Relaxed surfaces of CsLa3Hf4Te2Sb2O24 (P-3)

Miller indices refer to the conventional cell with roughly a = 5.4 Å, c = 22.1 Å. A slab's termination, or an adsorbate's site, needn't be the most stable one. Unless it was free, the lattice is the bulk crystal's, which may come from another functional.

A (0001) slab (2 Cs, 8 Hf, 6 La, 48 O, 4 Sb and 4 Te atoms), relaxed in r2SCAN:
72
Lattice="5.4001 0 0 0 9.3532 0 0 0 38.4811" pbc="T T F"
Cs 0.038 9.274 8.539
O 1.745 2.765 10.41
O 2.115 0.067 10.475
O 4.296 1.707 10.464
O 4.772 4.807 10.47
O 1.549 6.498 10.477
O 4.44 7.544 10.536
Hf 0.017 3.142 11.38
Te 2.709 1.559 11.519
Te 5.399 6.236 11.542
Hf 2.69 7.771 11.54
O 1.112 1.724 12.644
O 3.64 2.884 12.613
O 0.717 4.772 12.635
O 3.367 0.123 12.685
O 3.795 6.331 12.678
O 0.892 7.553 12.709
La 0.012 0.058 14.103
La 2.694 4.617 14.096
O 4.429 1.766 15.575
O 1.626 2.958 15.57
O 4.691 4.61 15.554
O 1.802 6.411 15.558
O 4.38 7.696 15.563
O 1.981 9.288 15.579
Hf 0.022 6.236 16.63
Hf 2.681 1.557 16.705
Sb 5.381 3.118 16.685
Sb 2.722 7.793 16.662
O 0.909 1.742 17.789
O 3.724 3.009 17.782
O 0.712 4.616 17.767
O 3.679 6.444 17.767
O 1.077 7.631 17.774
O 3.409 9.29 17.788
La 2.693 4.73 19.236
La 0.007 9.3 19.245
O 1.988 0.061 20.714
O 4.376 1.667 20.699
O 1.791 2.934 20.692
O 4.691 4.74 20.693
O 1.623 6.399 20.707
O 4.421 7.586 20.714
Sb 2.719 1.559 21.796
Hf 0.019 3.119 21.776
Sb 5.378 6.237 21.819
Hf 2.678 7.794 21.851
O 3.409 0.066 22.927
O 1.074 1.719 22.911
O 3.671 2.911 22.906
O 0.719 4.742 22.902
O 3.72 6.333 22.918
O 0.898 7.619 22.923
La 0.006 0.059 24.385
La 2.688 4.619 24.378
O 1.588 2.953 25.837
O 4.733 4.554 25.796
O 1.808 6.477 25.772
O 4.305 7.699 25.803
O 1.983 9.258 25.846
O 4.461 1.792 25.868
Hf 0.01 6.259 26.942
Te 2.702 7.794 26.939
Te 5.391 3.118 26.962
Hf 2.683 1.535 27.101
O 3.66 6.486 27.945
O 3.804 2.97 28.017
O 0.585 4.609 28.007
O 1.151 7.532 28.004
O 3.328 9.222 28.011
O 0.955 1.912 28.071
Cs 2.662 4.756 29.942

A (11-20) slab (4 Cs, 16 Hf, 12 La, 96 O, 8 Sb and 8 Te atoms), relaxed in r2SCAN with the first 56 atoms held:
144
Lattice="9.3532 0 0 0 22.1011 0 0 0 26.7354" pbc="T T F"
O 9.288 7.376 11.301
O 0.061 12.514 11.309
O 9.246 17.632 11.332
O 0.1 2.281 11.4
Cs 4.677 0 12.018
Te 1.559 3.34 12.018
Hf 7.794 3.265 12.018
La 4.677 5.907 12.018
Hf 1.559 8.477 12.018
Sb 7.794 8.483 12.018
La 4.677 11.051 12.018
Sb 1.559 13.619 12.018
Hf 7.794 13.624 12.018
La 4.677 16.194 12.018
Hf 1.559 18.836 12.018
Te 7.794 18.761 12.018
O 9.253 19.82 12.635
O 0.107 4.469 12.703
O 9.292 9.587 12.726
O 0.065 14.725 12.734
O 2.878 4.469 12.932
O 6.432 9.587 12.96
O 2.926 14.725 12.953
O 6.53 19.82 12.972
O 6.368 4.469 13.118
O 2.983 9.587 13.067
O 6.362 14.725 13.066
O 2.923 19.82 13.145
O 1.754 2.281 13.59
O 7.662 17.632 13.618
O 7.668 7.376 13.67
O 1.694 12.514 13.669
O 7.5 2.281 13.763
O 1.75 7.376 13.782
O 7.598 12.514 13.775
O 1.798 17.632 13.803
O 4.612 7.376 14.001
O 4.738 12.514 14.009
O 4.569 17.632 14.032
O 4.776 2.281 14.1
Cs 0 0 14.718
Hf 3.118 3.265 14.718
Te 6.235 3.34 14.718
La 0 5.907 14.718
Sb 3.118 8.483 14.718
Hf 6.235 8.477 14.718
La 0 11.051 14.718
Hf 3.118 13.624 14.718
Sb 6.235 13.619 14.718
La 0 16.194 14.718
Te 3.118 18.761 14.718
Hf 6.235 18.836 14.718
O 4.577 19.82 15.335
O 4.784 4.469 15.403
O 4.615 9.587 15.426
O 4.741 14.725 15.434
O 7.36 3.629 7.984
O 1.609 3.826 8.078
Cs 9.26 1.368 8.327
O 7.714 7.241 8.437
O 1.66 12.318 8.415
O 7.626 17.332 8.428
O 1.938 17.461 8.353
O 1.732 7.477 8.499
O 4.622 7.478 8.512
O 4.743 12.518 8.478
O 7.675 12.598 8.454
O 4.738 2.62 8.567
O 4.52 19.408 8.698
La 0.093 5.938 9.096
Hf 3.016 3.589 9.278
Hf 6.321 8.203 9.322
Hf 3.057 13.259 9.318
Hf 6.312 18.355 9.315
Te 6.182 3.568 9.352
Sb 3.149 8.372 9.394
La 9.338 11.151 9.377
Sb 6.227 13.377 9.384
Te 3.181 18.26 9.413
La 9.31 16.17 9.467
O 4.665 17.07 9.534
O 4.754 4.764 9.876
O 4.592 9.608 9.95
O 4.778 14.49 10.093
O 7.555 14.701 10.249
O 2.219 19.683 10.231
O 7.611 9.545 10.327
O 1.81 9.598 10.277
O 1.719 14.626 10.29
O 7.487 19.676 10.361
O 7.381 4.634 10.478
O 1.739 4.64 10.598
O 6.553 2.239 10.664
O 2.756 2.334 10.895
O 6.452 12.37 11.044
O 3.05 7.355 11.069
O 6.352 7.371 11.138
O 2.912 12.419 11.118
O 2.715 17.38 11.09
O 6.487 17.581 11.222
O 7.542 4.52 15.513
O 1.961 4.721 15.645
O 1.764 9.682 15.618
O 7.678 14.73 15.597
O 7.578 9.731 15.691
O 1.627 14.746 15.667
O 1.921 19.767 15.84
O 2.937 17.461 16.137
O 7.476 19.862 16.071
O 6.649 17.467 16.257
O 6.543 2.425 16.375
O 2.958 7.475 16.446
O 6.419 12.556 16.409
O 2.458 2.418 16.504
O 6.474 7.4 16.487
O 2.866 12.503 16.458
O 9.251 7.611 16.643
O 0.085 12.493 16.785
O 9.276 17.337 16.859
O 0.012 5.031 17.201
Te 1.496 3.842 17.322
La 4.72 5.931 17.268
Sb 1.528 13.729 17.341
Hf 7.718 3.746 17.421
Sb 7.802 8.725 17.351
Hf 1.619 8.842 17.418
La 4.692 10.95 17.359
Hf 7.708 13.898 17.414
Te 7.847 18.533 17.383
Hf 1.661 18.512 17.457
La 4.584 16.163 17.639
O 0.156 2.693 18.037
O 0.054 14.623 18.223
O 2.945 14.625 18.236
O 9.292 19.481 18.169
O 6.404 4.77 18.307
O 6.355 9.503 18.282
O 9.287 9.583 18.258
O 3.017 9.783 18.321
O 6.316 14.86 18.298
O 2.739 4.64 18.383
Cs 4.769 20.733 18.408
O 3.068 18.275 18.657
O 6.67 18.472 18.752

A (10-13) slab (3 Cs, 12 Hf, 9 La, 72 O, 6 Sb and 6 Te atoms), relaxed in r2SCAN with the first 42 atoms held:
108
Lattice="5.4001 0 0 2.7 26.1781 0 0 0 29.4454" pbc="T T F"
Hf 2.7 25.592 12.417
La 2.7 2.481 12.517
Hf 5.4 5.486 12.578
Te 5.4 17.51 12.826
O 3.642 6.529 13.008
O 6.972 24.031 13.041
O 3.416 12.467 13.24
O 3.614 0.303 13.264
O 4.486 15.85 13.335
Cs 2.7 21.165 13.3
O 4.684 3.686 13.359
O 4.458 9.624 13.592
O 3.828 18.3 13.558
Te 5.4 24.82 13.773
Hf 2.7 10.667 14.021
La 5.4 13.672 14.082
Hf 2.7 16.738 14.182
O 3.8 25.844 14.267
O 4.782 23.144 14.438
O 0.709 5.555 14.541
O 6.355 17.727 14.461
O 1.651 8.966 14.628
O 1.652 2.817 14.727
O 6.336 11.494 14.773
O 2.014 14.829 14.943
Sb 5.4 3.82 15.213
La 2.7 6.823 15.274
Sb 5.4 9.827 15.334
O 6.086 24.996 15.604
O 4.464 2.152 15.775
O 3.748 10.829 15.82
O 3.749 4.68 15.92
O 4.691 8.091 16.006
O 3.318 16.68 16.11
O 7.145 22.098 16.087
O 4.3 13.98 16.28
Hf 5.4 23.086 16.365
Hf 2.7 2.98 16.527
La 2.7 26.153 16.466
Te 2.7 15.004 16.774
O 0.942 4.022 16.956
O 4.272 21.524 16.99
O 2.65 20.327 7.101
O 4.524 0.921 8.034
Hf 2.747 1.686 8.614
Te 2.486 19.615 8.724
O 3.824 18.218 8.766
O 1.693 0.125 8.999
O 1.003 2.591 9.107
O 6.749 18.106 9.184
O 6.222 14.883 9.399
O 6.384 20.578 9.417
Cs 5.164 23.227 9.513
Te 5.471 1.007 9.718
O 1.613 11.953 9.751
La 2.58 16.108 10.099
Hf 5.164 19.061 10.133
O 3.603 20.429 10.051
Hf 5.547 13.269 10.188
O 3.76 1.953 10.253
O 7.533 25.549 10.381
O 3.498 7.912 10.492
O 4.386 11.403 10.673
O 3.609 13.898 10.673
O 4.251 5.14 10.883
O 4.607 17.255 11.083
Sb 2.785 6.346 11.297
Sb 2.723 12.226 11.325
La 5.23 9.316 11.368
O 0.714 1.287 11.506
O 1.749 4.665 11.769
O 1.04 7.156 11.776
O 6.476 13.325 11.95
O 5.949 19.161 12.032
O 2.025 10.501 12.079
O 4.449 24.642 12.104
O 7.009 16.503 12.313
O 3.597 24.041 16.966
O 6.098 9.991 17.183
O 1.828 13.291 17.296
O 2.004 1.257 17.413
O 1.702 7.072 17.427
Cs 5.683 18.87 17.399
O 6.525 15.697 17.559
Te 2.729 22.386 17.788
Hf 5.409 8.233 18.038
La 2.906 11.175 18.006
Hf 5.315 14.03 18.015
O 6.556 23.69 18.027
O 3.426 3.217 18.44
O 3.692 15.158 18.402
O 4.394 0.419 18.656
O 4.369 6.481 18.696
O 4.699 12.341 18.749
O 7.239 21.054 18.662
O 3.627 8.943 18.777
Sb 2.61 7.223 19.149
La 5.524 4.3 19.221
Sb 2.761 1.519 19.279
O 3.653 22.983 19.354
O 1.176 8.437 19.654
O 4.575 26.03 19.928
O 1.12 2.333 19.965
O 1.916 5.684 19.987
La 5.645 23.859 20.099
Hf 5.336 0.462 20.418
O 3.92 1.871 20.801
O 7.287 25.072 21.198

A (01-12) slab (3 Cs, 12 Hf, 9 La, 72 O, 6 Sb and 6 Te atoms), relaxed in r2SCAN:
108
Lattice="5.4001 0 0 0 23.9987 0 0 0 29.3469" pbc="T T F"
O 1.172 9.5 8.318
O 3.306 20.972 8.258
Te 4.898 19.908 8.517
O 2.792 3.002 8.753
Sb 2.796 8.561 8.781
O 0.628 15.664 8.807
La 2.233 17.013 9.095
O 4.379 7.526 9.171
O 0.477 21.391 9.154
O 3.775 10.107 9.437
O 1.07 18.943 9.563
O 2.513 1.97 9.671
O 4.509 13.23 9.799
Hf 2.239 20.661 9.947
O 3.889 19.218 10.027
Hf 0.097 9.057 10.069
Cs 5.246 0.245 10.258
O 1.871 8.029 10.406
Hf 5.373 14.793 10.476
O 3.755 16.123 10.548
Hf 2.933 3.764 10.662
O 1.363 5.128 10.671
La 2.964 12.018 10.785
O 4.786 3.01 11.132
O 3.11 22.063 11.079
O 0.779 10.687 11.151
O 1.766 14.054 11.249
O 1.196 16.607 11.402
O 4.071 5.346 11.579
O 4.771 8.668 12
O 1.763 20.108 11.976
Te 0.297 4.381 12.085
Sb 2.724 15.543 12.157
O 1.838 3.245 12.287
La 5.305 18.534 12.305
La 2.831 7.151 12.498
O 4.356 14.495 12.483
O 1.049 22.732 12.688
O 3.958 11.332 12.8
Te 2.6 21.636 12.886
Sb 0.176 10.194 12.992
O 3.366 17.241 13.037
O 0.847 5.956 13.155
O 4.212 20.61 13.303
O 1.831 9.214 13.468
O 3.594 23.087 13.596
O 5.022 3.849 13.801
O 1.156 11.75 13.758
O 1.903 15.184 13.907
Hf 5.306 22.265 14.297
Hf 2.854 10.713 14.454
O 0.733 17.939 14.615
O 1.729 21.115 14.555
Cs 2.7 1.823 14.673
O 4.667 9.705 14.732
La 0 13.822 14.673
O 3.671 6.529 14.792
Hf 2.546 16.931 14.893
Hf 0.094 5.379 15.05
O 3.497 12.46 15.44
O 0.378 23.795 15.546
O 4.244 15.894 15.589
O 1.806 4.557 15.751
O 3.569 18.43 15.879
O 1.188 7.034 16.044
O 4.553 21.688 16.192
O 2.034 10.403 16.31
Sb 5.224 17.45 16.355
Te 2.8 6.008 16.461
O 1.442 16.312 16.547
O 4.351 4.912 16.659
La 2.569 20.493 16.849
O 1.044 13.149 16.864
La 0.095 9.11 17.041
O 3.562 0.4 17.06
Sb 2.677 12.101 17.19
O 0.629 18.976 17.347
Te 5.103 23.263 17.262
O 3.637 7.536 17.371
O 1.329 22.298 17.767
O 4.204 11.037 17.945
O 3.634 13.59 18.097
O 0.614 0.636 18.215
O 4.621 16.957 18.196
O 2.29 5.581 18.268
La 2.436 15.626 18.562
O 4.037 22.516 18.676
Hf 2.467 23.88 18.685
O 1.645 11.521 18.799
Hf 0.027 12.851 18.871
O 3.529 19.616 18.941
Cs 0.154 3.401 19.089
O 1.511 8.426 19.32
Hf 5.304 18.587 19.278
Hf 3.161 6.983 19.4
O 0.891 14.414 19.548
O 2.887 1.675 19.676
O 4.33 8.701 19.784
O 1.625 17.537 19.91
O 4.923 6.253 20.192
O 1.021 20.118 20.176
La 3.167 10.631 20.252
O 4.772 11.98 20.54
O 2.608 0.644 20.594
Sb 2.604 19.083 20.565
Te 0.502 7.736 20.83
O 4.228 18.144 21.029
O 2.094 6.672 21.089

A (2-1-11) slab (4 Cs, 16 Hf, 12 La, 96 O, 8 Sb and 8 Te atoms), relaxed in r2SCAN with the first 59 atoms held:
144
Lattice="9.3532 0 0 4.6766 22.2654 0 0 0 28.7859" pbc="T T F"
O 6.37 11.566 12.189
O 2.921 11.553 12.295
La 4.677 4.882 12.429
O 11.207 18.904 12.384
O 9.415 11.525 12.527
O 7.6 18.883 12.556
Sb 7.794 7.438 12.742
Hf 10.912 7.432 12.741
O 12.339 16.653 12.759
O 9.46 3.37 12.935
O 6.475 16.631 12.943
La 4.677 9.987 13.053
O 2.878 3.343 13.162
O 9.246 16.603 13.171
O 6.368 3.32 13.347
Hf 7.794 12.541 13.365
Sb 10.912 12.536 13.364
O 1.754 1.091 13.55
O 9.292 8.448 13.579
O 7.5 1.07 13.722
La 4.677 15.092 13.677
O 6.432 8.42 13.811
O 2.983 8.407 13.917
Te 7.794 17.641 13.988
Hf 10.912 17.715 13.997
O 4.776 1.029 14.057
O 7.668 6.139 14.247
O 9.418 13.548 14.21
O 1.75 6.125 14.358
O 2.926 13.521 14.427
Cs 4.677 20.956 14.393
O 6.362 13.507 14.539
O 4.612 6.098 14.576
O 9.253 18.617 14.729
Hf 3.118 1.931 14.789
Te 6.235 2.005 14.798
O 11.047 11.239 14.869
O 7.598 11.226 14.975
La 9.353 4.554 15.109
O 6.53 18.576 15.064
O 4.738 11.198 15.207
O 12.276 18.555 15.236
Sb 3.118 7.11 15.422
Hf 6.235 7.105 15.421
O 7.662 16.326 15.439
O 4.784 3.043 15.615
O 11.151 16.303 15.624
La 9.353 9.659 15.733
O 7.555 3.015 15.843
O 4.569 16.276 15.851
O 1.691 2.993 16.027
Hf 3.118 12.214 16.045
Sb 6.235 12.208 16.044
O 6.43 0.763 16.23
O 4.615 8.121 16.259
O 2.823 0.742 16.402
La 9.353 14.764 16.357
O 1.755 8.093 16.491
O 7.659 8.08 16.597
O 1.655 3.783 8.329
O 4.536 1.968 8.569
O 7.713 6.637 9.003
O 1.725 7.15 9.095
O 4.624 6.896 9.179
Te 6.141 2.844 9.343
Hf 3.003 2.978 9.418
Cs 4.929 21.511 9.359
La 9.575 5.389 9.572
O 11.013 11.799 9.642
O 4.743 12.039 9.712
O 7.676 12.036 9.701
O 6.668 19.466 9.913
Hf 6.352 7.486 10.023
Sb 3.176 7.748 10.149
O 4.746 3.919 10.198
O 7.735 16.775 10.239
O 11.162 17.155 10.214
La 9.345 10.5 10.399
O 6.441 1.466 10.63
O 7.519 3.806 10.615
Hf 3.057 12.654 10.64
Sb 6.239 12.789 10.693
O 4.626 16.901 10.655
O 2.691 1.509 10.849
O 4.641 8.862 10.84
O 1.732 3.846 10.896
La 9.324 15.528 11.106
Hf 6.421 17.931 11.072
O 7.631 8.698 11.194
O 1.858 8.831 11.236
O 9.422 1.415 11.336
Te 12.472 17.848 11.295
O 4.307 19.306 11.368
O 4.781 13.884 11.475
O 3.035 6.454 11.627
Cs 9.134 21.236 11.561
O 6.363 6.437 11.735
O 11.083 13.825 11.825
O 7.589 13.875 11.761
O 9.295 6.434 11.911
Hf 7.754 2.353 12.019
Te 1.538 2.376 12.114
Hf 6.25 17.319 16.74
Te 12.489 17.28 16.673
O 4.735 13.193 16.896
O 6.416 5.737 17.029
O 2.946 5.796 16.968
O 7.667 13.195 17.066
Cs 9.408 20.468 17.117
O 0.207 0.505 17.231
O 11.011 13.178 17.19
O 9.223 5.762 17.308
Hf 7.797 1.715 17.497
Te 1.582 1.813 17.481
O 2.819 10.78 17.536
O 4.591 18.225 17.456
La 4.626 4.228 17.6
O 6.394 10.928 17.594
O 9.395 10.752 17.945
O 12.312 15.81 17.913
O 11.266 18.098 17.899
O 9.46 2.814 18.148
Sb 7.779 6.868 18.1
O 7.635 18.141 18.107
Hf 1.602 7.014 18.155
O 6.498 15.838 18.189
La 4.662 9.208 18.372
O 2.92 2.537 18.521
O 6.444 2.901 18.555
Sb 10.857 11.866 18.646
O 9.289 15.705 18.607
Hf 7.679 12.143 18.769
O 6.328 7.595 19.073
O 9.278 7.612 19.083
O 3.021 7.83 19.131
O 6.659 1.606 19.161
La 4.437 14.226 19.212
Hf 11.006 16.676 19.368
Te 7.869 16.791 19.416
O 9.409 12.705 19.625
O 2.975 12.402 19.703
O 6.31 12.98 19.785
O 9.466 17.674 20.217
O 12.315 15.758 20.443

A (01-13) slab (3 Cs, 12 Hf, 9 La, 72 O, 6 Sb and 6 Te atoms), relaxed in r2SCAN with the first 42 atoms held:
108
Lattice="5.4001 0 0 -2.7 26.1781 0 0 0 29.4475" pbc="T T F"
O -1.572 20.18 12.356
O 3.409 8.127 12.463
O 3.614 2.23 12.724
La 2.7 16.178 12.819
Te 0 19.181 12.759
Sb 0 13.168 12.883
Hf 0 1.085 13.168
O 0.955 20.753 13.259
O 1.651 12.163 13.361
O 1.6 18.299 13.475
O 0.716 14.904 13.551
Cs 0 23.672 13.601
O 1.1 2.867 13.727
O 1.984 6.262 13.651
O 1.049 9.002 13.841
O 1.745 0.412 13.943
Hf 2.7 20.08 14.035
Sb 2.7 7.997 14.319
Te 2.7 1.984 14.443
La 0 4.987 14.383
O -0.914 18.935 14.478
O -0.709 13.038 14.739
O 4.272 0.986 14.847
O 3.642 9.66 14.877
O -2.082 21.8 14.908
O 4.352 7.13 15.019
O 3.386 3.715 15.064
O 3.636 15.876 15.083
Hf 0 14.844 15.512
Hf 0 8.828 15.638
La 2.7 11.836 15.575
O 1.764 7.795 16.067
O 1.048 16.541 16.131
O 2.014 19.956 16.087
O 2.082 1.872 16.243
O 1.758 14.012 16.273
O 1.128 22.686 16.304
O 0.709 10.634 16.411
O 0.914 4.736 16.672
Te 2.7 21.688 16.707
Sb 2.7 15.675 16.831
La 0 18.684 16.767
Cs 2.87 22.772 7.291
O 0.053 24.011 7.679
O 2.444 15.122 8.041
O 0.75 17.447 8.33
O 3.359 18.201 8.878
O 1.613 0.542 8.983
Te 2.319 16.645 9.011
Hf 0.362 25.153 9.104
La -0.52 14.05 9.494
O 2.292 24.543 9.473
O 4.254 0.75 9.629
O 4.656 3.929 9.596
O 3.493 12.522 9.659
O 3.893 6.652 10.019
Hf -0.346 17.796 10.038
O -1.593 16.078 10.155
Te -2.281 26.017 10.345
La 2.872 2.513 10.36
Sb -0.064 5.425 10.495
O 1.256 16.419 10.575
O -0.783 24.888 10.77
O 1.692 4.656 10.945
O 0.947 7.12 10.872
O 0.572 19.292 10.922
O 1.863 10.389 10.953
O 0.97 13.349 11.138
O 0.872 1.499 11.288
Hf 2.66 12.082 11.417
Hf 2.716 6.387 11.603
La 0.068 9.338 11.64
O 3.825 14.048 12.091
O -0.798 17.537 12.117
O 2.282 25.647 12.053
O 4.435 5.243 12.227
O -0.95 11.483 12.327
Hf 2.687 3.529 17.141
O -1.072 14.625 17.296
O -1.735 23.213 17.26
O -1.094 20.72 17.366
O 3.784 5.394 17.627
O -0.69 8.658 17.583
O 3.427 17.346 17.635
O 3.842 11.521 17.799
Cs 2.608 25.85 17.879
Hf 0.092 22.581 18.006
O 4.37 3.042 18.247
La 2.663 7.501 18.201
Te 0.033 4.603 18.319
Sb 0.067 10.358 18.325
O 1.754 21.361 18.359
O 1.978 15.459 18.71
O 1.529 3.564 18.835
O 1.733 9.506 18.946
O 0.391 24.176 18.927
O 0.988 11.988 19.002
O 0.901 18.212 19.089
O 0.54 6.145 19.176
La -0.164 14.076 19.366
Hf 2.9 11.334 19.54
Hf 2.662 17.21 19.539
O -1.01 10.035 19.918
O 3.554 12.954 20.331
O -1.023 16.199 20.3
O -1.622 18.792 20.434
Sb -0.034 17.806 20.725
O 1.557 16.999 21.377

A (01-13) slab (3 Cs, 12 Hf, 9 La, 72 O, 6 Sb and 6 Te atoms), relaxed in r2SCAN with the first 42 atoms held:
108
Lattice="5.4001 0 0 -2.7 26.1781 0 0 0 29.4475" pbc="T T F"
O -1.572 20.18 12.356
O 3.409 8.127 12.463
O 3.614 2.23 12.724
La 2.7 16.178 12.819
Te 0 19.181 12.759
Sb 0 13.168 12.883
Hf 0 1.085 13.168
O 0.955 20.753 13.259
O 1.651 12.163 13.361
O 1.6 18.299 13.475
O 0.716 14.904 13.551
Cs 0 23.672 13.601
O 1.1 2.867 13.727
O 1.984 6.262 13.651
O 1.049 9.002 13.841
O 1.745 0.412 13.943
Hf 2.7 20.08 14.035
Sb 2.7 7.997 14.319
Te 2.7 1.984 14.443
La 0 4.987 14.383
O -0.914 18.935 14.478
O -0.709 13.038 14.739
O 4.272 0.986 14.847
O 3.642 9.66 14.877
O -2.082 21.8 14.908
O 4.352 7.13 15.019
O 3.386 3.715 15.064
O 3.636 15.876 15.083
Hf 0 14.844 15.512
Hf 0 8.828 15.638
La 2.7 11.836 15.575
O 1.764 7.795 16.067
O 1.048 16.541 16.131
O 2.014 19.956 16.087
O 2.082 1.872 16.243
O 1.758 14.012 16.273
O 1.128 22.686 16.304
O 0.709 10.634 16.411
O 0.914 4.736 16.672
Te 2.7 21.688 16.707
Sb 2.7 15.675 16.831
La 0 18.684 16.767
Cs 2.858 22.522 7.551
O 0.02 23.882 7.769
O 2.449 15.141 8.022
O 0.761 17.473 8.326
O 3.368 18.216 8.877
O 1.59 0.494 8.972
Te 2.326 16.658 9.002
Hf 0.339 25.115 9.124
La -0.522 14.047 9.497
O 2.267 24.514 9.506
O 4.232 0.724 9.634
O 4.654 3.915 9.606
O 3.485 12.526 9.655
O 3.889 6.639 10.016
Hf -0.339 17.8 10.035
O -1.587 16.085 10.143
La 2.872 2.511 10.366
Te -2.3 26.001 10.351
Sb -0.066 5.419 10.498
O 1.262 16.423 10.564
O -0.797 24.873 10.788
O 1.691 4.65 10.946
O 0.943 7.113 10.873
O 0.572 19.3 10.921
O 1.864 10.389 10.952
O 0.97 13.349 11.137
O 0.866 1.487 11.278
Hf 2.659 12.083 11.417
Hf 2.713 6.388 11.604
La 0.071 9.342 11.647
O 3.827 14.05 12.083
O -0.795 17.538 12.113
O 2.273 25.641 12.064
O 4.43 5.238 12.228
O -0.95 11.484 12.323
Hf 2.686 3.533 17.144
O -1.068 14.622 17.294
O -1.738 23.22 17.252
O -1.093 20.737 17.37
O 3.781 5.395 17.625
O -0.69 8.659 17.581
O 3.429 17.349 17.613
O 3.831 11.512 17.784
Cs 2.611 25.865 17.866
Hf 0.087 22.578 17.999
O 4.368 3.043 18.246
La 2.669 7.521 18.208
Te 0.03 4.607 18.319
Sb 0.06 10.368 18.325
O 1.753 21.373 18.36
O 1.98 15.461 18.698
O 1.526 3.564 18.834
O 1.724 9.512 18.946
O 0.379 24.184 18.922
O 0.979 11.999 19
O 0.898 18.229 19.085
O 0.535 6.146 19.179
La -0.153 14.12 19.379
Hf 2.894 11.353 19.532
Hf 2.661 17.228 19.535
O -1.025 10.039 19.911
O 3.56 12.966 20.317
O -1.021 16.227 20.297
O -1.633 18.815 20.365
Sb -0.034 17.84 20.738
O 1.562 16.962 21.335

A (10-13) slab (3 Cs, 12 Hf, 9 La, 72 O, 6 Sb and 6 Te atoms), relaxed in r2SCAN with the first 45 atoms held:
108
Lattice="5.4001 0 0 2.7 26.1781 0 0 0 29.897" pbc="T T F"
O 1.652 2.817 12.428
O 6.336 11.494 12.473
O 2.014 14.829 12.644
Sb 5.4 3.82 12.914
La 2.7 6.823 12.974
Sb 5.4 9.827 13.035
O 6.086 24.996 13.305
O 4.464 2.152 13.475
O 3.748 10.829 13.521
O 3.749 4.68 13.62
O 4.691 8.091 13.707
O 3.318 16.68 13.81
O 7.145 22.098 13.787
O 4.3 13.98 13.981
Hf 5.4 23.086 14.066
Hf 2.7 2.98 14.227
La 2.7 26.153 14.166
Te 2.7 15.004 14.475
O 0.942 4.022 14.657
O 4.272 21.524 14.69
O 6.116 9.96 14.889
Cs 5.4 18.659 14.948
O 3.614 23.974 14.913
O 1.984 1.18 15.008
O 1.786 13.344 14.984
O 1.758 7.118 15.24
O 6.528 15.794 15.207
Te 2.7 22.314 15.422
Hf 5.4 8.16 15.67
La 2.7 11.165 15.731
Hf 5.4 14.232 15.831
O 6.5 23.338 15.916
O 3.655 15.221 16.11
O 7.483 20.638 16.087
O 3.409 3.049 16.19
O 4.351 6.46 16.277
O 4.352 0.311 16.376
O 3.636 8.988 16.422
O 4.714 12.322 16.592
Sb 2.7 1.313 16.862
La 5.4 4.317 16.923
Sb 2.7 7.32 16.983
O 3.386 22.489 17.253
O 4.464 25.824 17.424
O 1.048 8.323 17.469
O 4.269 5.245 8.311
O 5.12 0.794 8.664
Sb 2.696 5.917 9.061
O 1.125 6.912 9.176
O 0.758 1.371 9.536
O 1.721 4.324 9.495
O 4.603 24.694 9.767
Hf 2.844 25.606 10.13
Hf 5.397 5.351 10.199
O 6.819 15.916 10.34
Te 5.352 17.268 10.338
La 2.723 2.188 10.442
O 3.646 6.392 10.651
O 7.091 24.016 10.682
O 4.64 3.65 11.014
O 3.536 12.408 11.031
O 4.324 15.756 11.004
O 3.784 0.243 11.093
O 3.764 18.219 11.092
Cs 2.658 20.952 11.275
O 4.36 9.542 11.388
Te 5.509 24.755 11.458
Hf 2.821 10.781 11.776
La 5.289 13.664 11.781
Hf 2.609 16.701 11.809
O 6.374 18.003 11.791
O 3.916 25.859 11.902
O 0.717 5.515 12.08
O 4.848 23.096 12.068
O 1.661 8.934 12.351
O 1.085 2.235 17.513
O 1.933 5.652 17.702
O 5.974 14.19 17.809
O 1.628 11.492 17.882
O 4.432 19.31 18.052
Hf 2.784 20.602 18.09
La 5.506 23.68 18.125
Hf 5.424 0.336 18.381
Te 5.39 12.491 18.438
O 3.706 1.579 18.576
Cs 2.75 16.255 18.713
O 3.396 7.518 18.825
O 4.5 10.798 18.784
O 7.042 19.061 18.776
O 6.451 21.529 18.876
O 7.193 24.885 18.887
O 4.268 4.611 19.127
O 3.814 13.182 19.265
Te 5.443 20.008 19.528
O 3.956 21.34 19.579
Hf 2.593 5.811 19.714
La 5.272 8.652 19.665
Hf 2.675 11.52 19.676
O 0.909 0.817 20.09
O 6.375 12.552 20.074
O 1.545 4.089 20.314
O 1.877 9.66 20.35
O 0.812 6.524 20.448
La 2.66 2.025 20.548
Sb 5.182 4.82 20.84
O 3.157 10.005 20.997
O 3.765 6.079 21.311
O 4.543 3.304 21.727
